Relaxed structures from a DFT study of the gas-phase oxidative addition Rh(EtCp)(CO) + HCl → RhH(EtCp)Cl(CO)

They can include metastable forms and fragments. Learned potentials proposed many of the starting structures.

A free molecule (8 C, 1 Cl, 10 H, 1 O and 1 Rh atoms, singlet), relaxed in ωB97X-D3(BJ):
21
pbc="F F F"
Rh 0.047 -1.002 -1.115
C -1.432 2.028 0.92
H -1.757 1.823 -0.112
H -0.651 2.805 0.896
H -2.291 2.44 1.47
C -0.938 0.746 1.582
H -0.629 0.943 2.624
H -1.756 0.012 1.627
C 0.219 0.099 0.878
C 0.572 -1.306 0.992
H 0.057 -2.031 1.621
C 1.729 -1.544 0.2
H 2.25 -2.493 0.086
C 2.031 -0.332 -0.492
H 2.861 -0.182 -1.182
C 1.126 0.695 -0.02
H 1.124 1.735 -0.339
C -0.08 -0.551 -2.932
O -0.174 -0.294 -4.035
Cl -2.274 -1.156 -1
H -0.031 -2.435 -1.669

The reactants' complex (8 C, 1 Cl, 10 H, 1 O and 1 Rh atoms, singlet), relaxed in ωB97X-D3(BJ):
21
pbc="F F F"
Rh 0.654 0.528 -1.097
C -2.51 -0.515 0.729
H -2.58 -0.082 -0.28
H -2.476 -1.611 0.622
H -3.434 -0.265 1.274
C -1.285 0.01 1.472
H -1.246 -0.439 2.481
H -1.373 1.098 1.626
C 0.032 -0.27 0.793
C 0.363 -1.438 0.009
H -0.327 -2.216 -0.313
C 1.725 -1.331 -0.331
H 2.28 -2.018 -0.971
C 2.294 -0.189 0.359
H 3.339 0.119 0.315
C 1.272 0.437 1.083
H 1.362 1.316 1.721
C -0.744 1.645 -1.517
O -1.622 2.343 -1.777
Cl 1.773 0.921 -3.205
H 2.502 1.958 -2.991
